Relaxed structures from a DFT study of the I2 stacking fault on (0001) in a random hcp Ru0.917Ta0.083 alloy

They can include metastable forms and reference structures, such as a clean host or a free molecule. Learned potentials proposed many of the starting structures, and made any amorphous part.

The alloy (Ru66Ta6), relaxed in r2SCAN:
72
Lattice="8.1729 -4.7186 0 0 9.4373 0 1.3622 0.7864 13" pbc="T T T"
Ta 1.366 0.755 0.935
Ru 5.45 -1.588 1.088
Ru 8.185 -1.559 1.075
Ru 4.09 0.779 1.087
Ru 6.807 0.774 1.069
Ru 8.15 3.14 1.066
Ru 2.717 3.177 1.082
Ru 5.448 3.158 1.077
Ru 1.369 5.501 1.09
Ru 4.084 5.519 1.065
Ru 6.795 5.488 1.098
Ru 2.734 7.841 1.109
Ru 8.172 -3.131 3.221
Ru 4.081 -0.824 3.194
Ru 6.827 -0.802 3.174
Ru 5.485 1.605 3.193
Ru 8.185 1.581 3.175
Ru 1.331 3.945 3.223
Ru 4.119 3.942 3.181
Ru 6.823 3.917 3.199
Ru 2.719 6.293 3.215
Ru 5.456 6.293 3.24
Ru 1.37 8.629 3.237
Ta 2.759 1.602 3.303
Ru 5.421 -1.581 5.348
Ru 4.071 5.498 5.335
Ru 8.182 -1.601 5.385
Ru 1.331 0.771 5.393
Ru 4.091 0.759 5.414
Ta 6.807 0.779 5.388
Ru 2.722 3.176 5.433
Ru 5.45 3.168 5.375
Ru 8.168 3.164 5.404
Ru 1.382 5.498 5.376
Ru 6.817 5.487 5.379
Ru 2.731 7.857 5.402
Ru 8.189 -3.12 7.541
Ru 4.066 -0.795 7.508
Ru 6.825 -0.789 7.549
Ru 2.721 1.564 7.482
Ru 8.189 1.581 7.535
Ru 1.331 3.941 7.51
Ru 4.105 3.911 7.514
Ru 6.816 3.909 7.51
Ru 2.709 6.287 7.537
Ru 1.367 8.63 7.522
Ru 5.438 1.593 7.559
Ta 5.454 6.285 7.553
Ru 4.061 0.761 9.648
Ru 6.834 0.812 9.619
Ru 5.434 -1.572 9.72
Ru 8.099 -1.564 9.69
Ru 1.363 0.747 9.654
Ta 2.706 3.14 9.693
Ru 8.174 3.139 9.681
Ru 5.503 3.159 9.688
Ru 1.338 5.537 9.686
Ru 4.083 5.527 9.732
Ru 6.825 5.492 9.706
Ru 2.741 7.865 9.651
Ru 2.658 -0.047 11.841
Ru 6.835 -2.386 11.947
Ta 5.444 0.038 11.903
Ru 8.221 -0.019 11.93
Ru 1.277 2.355 11.895
Ru 4.158 2.445 11.894
Ru 6.828 2.412 11.925
Ru 5.446 4.727 11.912
Ru 8.187 4.74 11.94
Ru 2.719 4.76 11.948
Ru 4.038 7.043 11.936
Ru 1.383 7.061 11.951

The alloy (Ru66Ta6), relaxed in r2SCAN:
72
Lattice="8.1722 -4.7182 0 0 9.4365 0 -1.362 -0.7864 13.0021" pbc="T T T"
Ru -0.027 4.7 1.035
Ru 6.805 -2.377 1.12
Ru 4.092 -2.344 1.107
Ru 0.021 0.022 1.145
Ru 2.7 -0.004 1.101
Ru 5.403 -0.027 1.078
Ru 1.342 2.315 1.121
Ru 4.112 2.323 1.086
Ru 6.805 2.375 1.078
Ta 2.714 4.711 1.079
Ru 1.322 7.119 1.116
Ru 5.471 4.755 1.156
Ru 2.716 -1.57 3.24
Ru 5.469 -1.586 3.231
Ta 6.842 0.809 3.157
Ru 6.822 -3.917 3.269
Ru 1.369 0.795 3.278
Ru 4.082 0.804 3.26
Ru 0.008 3.127 3.256
Ru 2.724 3.124 3.271
Ru 5.416 3.158 3.251
Ru 1.382 5.542 3.272
Ru 4.099 5.512 3.296
Ru 0.023 7.877 3.27
Ru 2.707 4.717 5.347
Ru 4.054 -2.355 5.367
Ru 6.831 -2.381 5.382
Ru -0.015 -0.003 5.394
Ru 2.703 -0.018 5.367
Ru 1.351 2.357 5.418
Ru 4.103 2.385 5.401
Ru 6.807 2.38 5.406
Ru 0.021 4.703 5.407
Ru 5.471 4.71 5.384
Ru 1.361 7.078 5.408
Ta 5.407 -0.013 5.503
Ru -0.009 3.146 7.543
Ru 2.738 3.132 7.515
Ru 6.854 -3.917 7.568
Ru 2.704 -1.565 7.556
Ru 5.472 -1.582 7.63
Ru 1.362 0.766 7.557
Ru 4.053 0.791 7.6
Ru 6.839 0.79 7.575
Ru 5.452 3.114 7.575
Ru 1.352 5.516 7.588
Ta 4.096 5.504 7.571
Ru 0.019 7.872 7.579
Ru 6.802 -2.38 9.701
Ru 4.067 -2.344 9.737
Ru -0.024 -0.02 9.73
Ru 2.729 -0.023 9.713
Ru 5.446 0.015 9.708
Ta 1.368 2.353 9.723
Ru 4.112 2.356 9.684
Ru 6.819 2.358 9.695
Ru 0.008 4.728 9.702
Ru 5.444 4.712 9.709
Ru 1.364 7.076 9.688
Ru 2.72 4.73 9.752
Ru 5.469 -1.565 11.845
Ru 4.045 0.782 11.842
Ru -0.068 3.153 11.847
Ru 1.348 5.53 11.844
Ru 4.052 5.525 11.848
Ru 6.842 -3.868 11.866
Ru 2.694 -1.572 11.859
Ru 6.839 0.728 11.852
Ru 1.364 0.757 11.897
Ru 2.757 3.139 11.904
Ta 5.464 3.152 11.902
Ru 0.061 7.853 11.852

The alloy (Ru66Ta6), relaxed in r2SCAN:
72
Lattice="8.1722 -4.7182 0 0 9.4365 0 0 -1.5727 13.0019" pbc="T T T"
Ru 2.691 -1.563 1.005
Ru 8.14 -1.611 0.979
Ru 5.504 -1.526 1.039
Ru 1.342 0.775 1.023
Ru 4.091 0.796 1.032
Ru 6.783 0.825 0.966
Ru 2.694 3.099 1.013
Ru 1.356 5.547 0.987
Ta 4.115 5.509 1.046
Ru 6.879 -3.884 1.072
Ru 5.415 3.058 1.089
Ru 0.025 7.831 1.074
Ta 0.075 4.744 3.13
Ru 6.77 -2.407 3.212
Ru 8.153 -4.726 3.26
Ru 4.091 -2.303 3.287
Ru 2.741 0 3.289
Ru 5.387 -0.001 3.26
Ru 4.055 2.337 3.266
Ru 1.372 2.35 3.301
Ru 6.804 2.405 3.266
Ru 2.748 4.695 3.297
Ru 5.499 4.688 3.314
Ru 1.401 7.097 3.263
Ru 5.42 -3.142 5.394
Ru 1.352 -0.795 5.427
Ru 4.07 -0.8 5.416
Ru 0.009 1.554 5.415
Ru 2.715 1.57 5.431
Ru 5.457 1.59 5.417
Ru 1.378 3.921 5.428
Ru 4.072 3.924 5.412
Ru 6.835 3.922 5.423
Ru 0.001 6.309 5.437
Ru 2.717 6.281 5.414
Ta 6.789 -0.793 5.483
Ru 2.725 -0.023 7.532
Ru 4.096 2.343 7.507
Ru 1.349 2.365 7.54
Ta 5.456 4.72 7.547
Ru 6.832 -2.367 7.609
Ru 4.068 -2.348 7.556
Ru 0.047 0.012 7.553
Ru 5.42 0 7.582
Ru 6.816 2.322 7.579
Ru 0.023 4.72 7.568
Ru 2.71 4.731 7.591
Ru 1.381 7.082 7.557
Ru 8.16 -3.151 9.741
Ru 1.342 -0.806 9.742
Ru 6.807 -0.773 9.714
Ta 2.726 1.561 9.725
Ru 5.47 1.571 9.709
Ru 1.369 3.942 9.732
Ru 6.811 3.925 9.722
Ru 0.011 6.294 9.733
Ru 2.727 6.302 9.712
Ru 5.437 -3.116 9.767
Ru 4.092 -0.811 9.761
Ru 4.082 3.953 9.778
Ru 8.166 -0.007 11.843
Ru 2.72 4.738 11.839
Ru 5.452 4.751 11.841
Ru 4.07 -2.363 11.885
Ru 6.811 -2.345 11.86
Ru 0.03 0.01 11.859
Ru 2.719 -0.022 11.896
Ru 5.432 -0.019 11.85
Ru 1.359 2.373 11.89
Ru 4.045 2.38 11.899
Ta 6.777 2.37 11.921
Ru 1.373 7.088 11.871

The alloy (Ru66Ta6), relaxed in r2SCAN:
72
Lattice="8.1722 -4.7182 0 0 9.4365 0 1.362 -0.7864 12.9982" pbc="T T T"
Ru 2.712 -1.56 1.047
Ru 5.443 -1.55 1.019
Ru 8.165 -1.567 1.039
Ru 1.349 0.777 1.038
Ru 4.086 0.786 1.04
Ru 6.801 0.785 0.998
Ru 2.693 3.129 1.021
Ru 8.171 3.145 1.035
Ru 1.351 5.483 1.017
Ta 4.1 5.495 1.043
Ru 6.83 -3.907 1.052
Ru 5.463 3.105 1.082
Ru 5.466 -3.095 3.22
Ru 8.178 -3.111 3.206
Ru 4.106 -0.795 3.172
Ru 6.789 -0.819 3.164
Ru 1.396 -0.748 3.199
Ru 5.391 1.544 3.196
Ru 2.731 1.586 3.155
Ta 8.166 1.659 3.169
Ru 1.399 3.919 3.164
Ru 4.05 3.881 3.233
Ru 6.783 4.005 3.166
Ru 2.722 6.292 3.233
Ru 6.798 -2.378 5.378
Ru 2.715 -0.05 5.442
Ru 5.433 0.001 5.41
Ru 1.353 2.302 5.424
Ru 6.787 2.397 5.442
Ru 2.77 4.732 5.401
Ru 5.407 4.677 5.387
Ru 8.221 4.68 5.404
Ta 8.167 -0.076 5.492
Ru 4.104 2.366 5.468
Ru 1.41 7.106 5.459
Ru 4.076 7.077 5.455
Ta 6.825 -3.931 7.559
Ru 2.74 -1.568 7.595
Ru 5.438 -1.557 7.579
Ru 8.205 -1.578 7.622
Ru 1.404 0.797 7.58
Ru 4.095 0.763 7.567
Ru 6.798 0.783 7.602
Ru 5.466 3.137 7.561
Ru 8.178 3.115 7.583
Ru 2.704 3.159 7.562
Ru 1.373 5.499 7.612
Ru 4.073 5.512 7.602
Ru 4.101 -2.351 9.702
Ru 6.795 -2.331 9.746
Ru 2.705 -0.019 9.726
Ru 5.46 -0.019 9.74
Ru 8.168 0.01 9.724
Ru 1.341 2.342 9.743
Ta 4.081 2.347 9.686
Ru 6.836 2.35 9.705
Ru 2.726 4.732 9.72
Ru 8.174 4.711 9.699
Ru 1.377 7.075 9.716
Ru 5.439 4.738 9.779
Ru 6.81 -3.897 11.85
Ru 2.756 -1.561 11.88
Ru 5.429 -1.57 11.922
Ru 8.183 -1.569 11.889
Ru 1.394 0.819 11.917
Ru 4.083 0.764 11.928
Ru 6.794 0.771 11.885
Ru 2.709 3.154 11.896
Ru 5.409 3.153 11.918
Ta 8.152 3.164 11.905
Ru 1.36 5.486 11.896
Ru 4.069 5.534 11.867

The alloy (Ru66Ta6), relaxed in r2SCAN:
72
Lattice="8.1722 -4.7182 0 0 9.4365 0 -1.362 0.7864 13.0012" pbc="T T T"
Ru 5.441 -1.55 1.038
Ru 6.796 0.779 1.036
Ru 2.693 3.121 1.044
Ru 1.368 5.483 1.031
Ru 6.839 -3.921 1.093
Ru 2.721 -1.549 1.061
Ru 1.359 0.782 1.076
Ru 4.09 0.778 1.065
Ru -0.005 3.141 1.066
Ru 5.467 3.103 1.097
Ta 4.106 5.502 1.062
Ru 0.002 7.864 1.058
Ru 5.468 -3.144 3.211
Ru 1.383 -0.767 3.198
Ru 4.1 -0.778 3.206
Ru 6.824 -0.804 3.173
Ru 0.015 1.582 3.199
Ru 2.732 1.569 3.184
Ru 5.442 1.577 3.198
Ru 1.366 3.91 3.191
Ru 4.077 3.914 3.202
Ru 6.788 3.942 3.192
Ta 0.031 6.295 3.162
Ru 2.741 6.317 3.212
Ru 5.455 -1.597 5.329
Ru 1.338 0.762 5.333
Ru 0.006 3.131 5.335
Ru 2.741 3.153 5.339
Ru 4.089 5.451 5.286
Ru 2.675 7.89 5.325
Ru 6.837 -3.925 5.351
Ru 4.038 0.761 5.353
Ru 5.422 3.175 5.352
Ru 1.431 5.498 5.41
Ru 0.024 7.907 5.367
Ta 6.743 0.733 5.497
Ru 2.737 4.696 7.531
Ta 4.089 -2.348 7.551
Ru 6.877 -2.336 7.579
Ru 0.001 0.006 7.586
Ru 2.716 0.032 7.607
Ru 5.43 0.033 7.65
Ru 1.369 2.327 7.575
Ru 4.086 2.348 7.581
Ru 6.806 2.391 7.627
Ru 0.013 4.729 7.607
Ru 5.485 4.692 7.629
Ru 1.297 7.056 7.59
Ru 5.442 -3.14 9.729
Ru 1.372 -0.783 9.741
Ru 6.774 -0.801 9.749
Ru -0.022 1.562 9.749
Ru 2.737 1.566 9.747
Ta 1.36 3.92 9.729
Ru 4.102 3.923 9.705
Ru 4.066 -0.766 9.775
Ru 5.438 1.585 9.784
Ru 6.83 3.927 9.755
Ru -0.004 6.314 9.757
Ru 2.718 6.312 9.786
Ru 4.085 -2.331 11.852
Ru 6.842 -2.333 11.902
Ru 0.032 0.012 11.861
Ru 2.71 0.01 11.914
Ru 5.459 -0.004 11.886
Ru 1.361 2.333 11.913
Ru 4.068 2.349 11.871
Ru 6.808 2.338 11.909
Ru -0.024 4.717 11.895
Ru 2.689 4.729 11.907
Ta 5.431 4.734 11.88
Ru 1.347 7.099 11.853

The alloy (Ru66Ta6), relaxed in r2SCAN:
72
Lattice="8.1722 -4.7182 0 0 9.4365 0 0 1.5727 13.003" pbc="T T T"
Ru 5.436 -1.546 1.029
Ru 4.079 0.779 1.043
Ru 6.797 0.775 1.026
Ru 2.696 3.124 1.036
Ru 8.17 3.155 1.037
Ru 1.366 5.478 1.01
Ta 4.112 5.49 1.049
Ru 1.358 0.778 1.051
Ru 0.001 3.144 1.055
Ru 5.459 3.11 1.095
Ru 6.839 5.525 1.083
Ru 2.722 7.888 1.061
Ta 0.048 6.308 3.139
Ru 4.085 -0.78 3.212
Ru 6.818 -0.811 3.195
Ru 0.014 1.582 3.223
Ru 2.729 1.571 3.226
Ru 5.442 1.575 3.22
Ru 1.362 3.903 3.217
Ru 4.075 3.911 3.246
Ru 6.781 3.942 3.191
Ru 2.746 6.318 3.234
Ru 1.388 8.674 3.247
Ru 5.463 6.297 3.274
Ru 4.081 5.498 5.326
Ru 5.407 -1.575 5.351
Ru 1.353 0.791 5.353
Ru 4.06 0.776 5.357
Ru 0.012 3.13 5.358
Ru 2.706 3.131 5.351
Ru 5.464 3.176 5.362
Ru 8.161 3.155 5.362
Ru 1.362 5.472 5.382
Ru 6.823 5.491 5.354
Ru 2.728 7.875 5.363
Ta 6.77 0.77 5.475
Ru 4.055 -0.759 7.486
Ru 0.017 1.582 7.514
Ru 2.726 1.575 7.516
Ru 1.337 3.92 7.485
Ru 4.077 3.863 7.461
Ru 6.816 3.888 7.512
Ru 0.067 6.307 7.545
Ru 2.678 6.342 7.482
Ru 1.387 8.655 7.519
Ru 6.847 -0.795 7.573
Ru 5.393 1.594 7.563
Ta 5.439 6.266 7.571
Ru 6.842 -2.294 9.75
Ru 5.494 0.008 9.736
Ru 5.484 4.633 9.742
Ta 2.769 4.724 9.686
Ru 0.038 9.423 9.737
Ru 2.704 -0.006 9.761
Ru 8.137 -0.007 9.783
Ru 1.318 2.335 9.776
Ru 4.102 2.335 9.773
Ru 6.788 2.367 9.786
Ru 1.371 7.132 9.757
Ru 4.094 7.146 9.813
Ru 5.444 -1.537 11.906
Ru 1.387 0.794 11.905
Ru 4.079 0.786 11.935
Ru 6.817 0.779 11.911
Ru 2.724 3.133 11.926
Ru 5.425 3.126 11.91
Ru 8.165 3.132 11.926
Ru 0.03 3.162 11.916
Ru 1.358 5.502 11.918
Ru 4.04 5.515 11.906
Ta 6.778 5.527 11.892
Ru 2.712 7.877 11.883

The alloy (Ru66Ta6), relaxed in r2SCAN:
72
Lattice="8.1722 -4.7182 0 0 9.4365 0 1.362 0.7864 13.0044" pbc="T T T"
Ru 6.797 0.779 1.042
Ta 4.121 5.477 1.026
Ru 8.172 -1.562 1.089
Ru 5.436 -1.548 1.073
Ru 1.357 0.778 1.052
Ru 4.083 0.78 1.08
Ru 2.704 3.131 1.096
Ru 5.461 3.121 1.099
Ru 8.168 3.164 1.052
Ru 1.382 5.482 1.054
Ru 6.834 5.523 1.118
Ru 2.723 7.881 1.09
Ta 8.216 1.591 3.126
Ru 8.193 -3.13 3.224
Ru 4.08 -0.783 3.191
Ru 6.825 -0.807 3.178
Ru 2.726 1.572 3.213
Ru 5.441 1.584 3.216
Ru 1.37 3.902 3.216
Ru 4.082 3.911 3.227
Ru 6.779 3.943 3.186
Ru 2.752 6.331 3.234
Ru 1.388 8.673 3.224
Ru 5.462 6.297 3.264
Ru 4.068 5.495 5.322
Ru 5.409 -1.572 5.362
Ru 8.184 -1.597 5.38
Ru 1.35 0.783 5.362
Ru 4.058 0.769 5.37
Ru 2.709 3.143 5.407
Ru 5.456 3.173 5.395
Ru 8.168 3.162 5.396
Ru 1.376 5.484 5.402
Ru 6.831 5.487 5.377
Ru 2.722 7.867 5.411
Ta 6.768 0.768 5.485
Ru 8.202 -3.133 7.532
Ru 4.069 -0.78 7.503
Ru 2.726 1.565 7.505
Ru 8.197 1.579 7.534
Ru 1.353 3.931 7.502
Ru 4.089 3.911 7.494
Ru 6.807 3.9 7.508
Ru 2.713 6.299 7.54
Ta 5.458 6.282 7.538
Ru 1.371 8.647 7.523
Ru 6.831 -0.804 7.566
Ru 5.413 1.584 7.569
Ru 1.382 0.753 9.634
Ru 6.822 0.796 9.635
Ru 5.447 -1.553 9.738
Ru 8.138 -1.594 9.697
Ru 4.076 0.747 9.683
Ta 2.731 3.142 9.705
Ru 8.185 3.125 9.67
Ru 5.504 3.16 9.699
Ru 1.341 5.535 9.686
Ru 4.082 5.535 9.726
Ru 6.804 5.504 9.692
Ru 2.706 7.865 9.651
Ru 6.832 -2.281 11.879
Ru 2.775 0.024 11.916
Ru 8.194 -0.019 11.925
Ru 6.761 2.331 11.918
Ru 2.722 4.749 11.934
Ru 5.369 4.664 11.863
Ta 8.133 4.756 11.886
Ru 4.051 7.101 11.876
Ru 5.443 0.018 11.953
Ru 4.117 2.333 11.967
Ru 1.349 2.4 11.971
Ru 1.39 7.046 11.956
